Relaxed structures: P63/mmc Ru(0001) on R-3m NaYS2(0001)

9 cells of Ru(0001) on 4 of NaYS2(0001), with [2-1-10] along [1-210]; the film is strained by −2.2% and −2.2% in the plane and +1.2% along its normal. The learned potential PET-MAD placed the film on the substrate, for up to three pairs of terminations. DFT then relaxed up to 6 Å on each side of the interface, with the rest of the substrate held and the rest of the film rigid, and the same atoms of each slab alone.

The interface (Na12Ru54S24Y12), relaxed in r2SCAN+rVV10:
102
Lattice="-7.9174 0 0 3.9587 -6.8567 0 0 0 46.08" pbc="T T F"
Na -2.009 -3.445 6.892
Na -3.988 -0.017 6.892
S -0.016 -4.58 8.241
S -1.995 -1.152 8.241
S -3.95 -4.564 8.303
S -5.93 -1.136 8.303
Y -2.002 -5.727 9.82
Y 1.997 -5.706 9.754
Y -3.981 -2.298 9.82
Y 0.018 -2.277 9.754
S 0.021 -6.843 11.295
S -1.959 -3.414 11.295
S 1.956 -3.441 11.297
S -0.023 -0.012 11.297
Na -3.959 -4.571 13.073
Na 0 -4.571 13.073
Na -5.938 -1.143 13.073
Na -1.979 -1.143 13.073
S -1.979 -5.714 14.835
S 1.979 -5.714 14.835
S -3.959 -2.286 14.835
S 0 -2.286 14.835
Y -1.979 -3.428 16.351
Y 1.979 -3.428 16.351
Y -3.959 0 16.351
Y 0 0 16.351
S -3.959 -4.571 17.866
S 0 -4.571 17.866
S -5.938 -1.143 17.866
S -1.979 -1.143 17.866
Na -1.979 -5.714 19.628
Na 1.979 -5.714 19.628
Na -3.959 -2.286 19.628
Na 0 -2.286 19.628
S -3.948 -6.849 21.388
S -5.926 -3.421 21.389
S -1.986 -3.43 21.401
S -3.965 -0.002 21.4
Y -3.976 -4.582 22.929
Y 0.023 -4.557 22.904
Y -5.956 -1.151 22.927
Y -1.956 -1.128 22.901
S -1.981 -5.713 24.415
S 1.988 -5.708 24.415
S -3.963 -2.286 24.417
S 0.009 -2.276 24.413
Na 0.018 -6.854 25.788
Na -1.962 -3.407 25.785
Ru -3.73 -6.567 28.545
Ru -5.046 -4.283 28.541
Ru 0.218 -4.285 28.543
Ru -6.369 -1.997 28.538
Ru -3.725 -1.998 28.535
Ru -1.095 -1.993 28.548
Ru -1.095 -6.563 28.573
Ru 1.545 -6.568 28.551
Ru -2.409 -4.292 28.582
Ru -3.735 -5.049 30.637
Ru -1.085 -5.043 30.641
Ru 1.551 -5.043 30.632
Ru -5.05 -2.763 30.62
Ru -2.408 -2.758 30.626
Ru 0.232 -2.761 30.627
Ru -6.371 -0.479 30.633
Ru -3.727 -0.475 30.624
Ru -1.087 -0.473 30.636
Ru -3.74 -6.563 32.774
Ru -1.102 -6.564 32.776
Ru 1.537 -6.563 32.775
Ru -5.06 -4.276 32.773
Ru -2.423 -4.277 32.776
Ru 0.22 -4.277 32.776
Ru -6.379 -1.992 32.772
Ru -3.742 -1.992 32.773
Ru -1.1 -1.992 32.774
Ru -3.721 -5.05 34.959
Ru -1.082 -5.05 34.959
Ru 1.557 -5.05 34.959
Ru -5.041 -2.765 34.959
Ru -2.402 -2.765 34.959
Ru 0.237 -2.765 34.959
Ru -6.36 -0.479 34.959
Ru -3.721 -0.479 34.959
Ru -1.082 -0.479 34.959
Ru -3.721 -6.575 37.126
Ru -1.082 -6.575 37.126
Ru 1.557 -6.575 37.126
Ru -5.041 -4.289 37.126
Ru -2.402 -4.289 37.126
Ru 0.237 -4.289 37.126
Ru -6.361 -2.004 37.126
Ru -3.721 -2.004 37.126
Ru -1.082 -2.004 37.126
Ru -3.72 -5.051 39.207
Ru -1.081 -5.051 39.207
Ru 1.558 -5.051 39.207
Ru -5.04 -2.766 39.207
Ru -2.401 -2.766 39.207
Ru 0.238 -2.766 39.207
Ru -6.36 -0.48 39.207
Ru -3.72 -0.48 39.207
Ru -1.081 -0.48 39.207

The strained slab of P63/mmc Ru(0001) alone (Ru54), relaxed in r2SCAN+rVV10:
54
Lattice="-7.9174 0 0 3.9587 -6.8567 0 0 0 24" pbc="T T F"
Ru -3.746 -6.56 6.66
Ru -1.107 -6.56 6.66
Ru 1.532 -6.56 6.66
Ru -5.066 -4.274 6.66
Ru -2.427 -4.274 6.66
Ru 0.212 -4.274 6.66
Ru -6.385 -1.989 6.66
Ru -3.746 -1.989 6.66
Ru -1.107 -1.989 6.66
Ru -3.743 -5.038 8.738
Ru -1.104 -5.038 8.738
Ru 1.535 -5.038 8.738
Ru -5.062 -2.752 8.738
Ru -2.423 -2.752 8.738
Ru 0.216 -2.752 8.738
Ru -6.382 -0.466 8.738
Ru -3.743 -0.466 8.738
Ru -1.104 -0.466 8.738
Ru -3.753 -6.556 10.883
Ru -1.114 -6.556 10.883
Ru 1.526 -6.556 10.883
Ru -5.072 -4.27 10.883
Ru -2.433 -4.27 10.883
Ru 0.206 -4.27 10.883
Ru -6.392 -1.985 10.883
Ru -3.753 -1.985 10.883
Ru -1.114 -1.985 10.883
Ru -3.734 -5.043 13.07
Ru -1.095 -5.043 13.07
Ru 1.544 -5.043 13.07
Ru -5.054 -2.757 13.07
Ru -2.415 -2.757 13.07
Ru 0.224 -2.757 13.07
Ru -6.373 -0.472 13.07
Ru -3.734 -0.472 13.07
Ru -1.095 -0.472 13.07
Ru -3.735 -6.567 15.237
Ru -1.095 -6.567 15.237
Ru 1.544 -6.567 15.237
Ru -5.054 -4.282 15.237
Ru -2.415 -4.282 15.237
Ru 0.224 -4.282 15.237
Ru -6.374 -1.996 15.237
Ru -3.734 -1.996 15.237
Ru -1.095 -1.996 15.237
Ru -3.734 -5.044 17.318
Ru -1.094 -5.044 17.318
Ru 1.545 -5.044 17.318
Ru -5.053 -2.758 17.318
Ru -2.414 -2.758 17.318
Ru 0.225 -2.758 17.318
Ru -6.373 -0.472 17.318
Ru -3.733 -0.472 17.318
Ru -1.094 -0.472 17.318
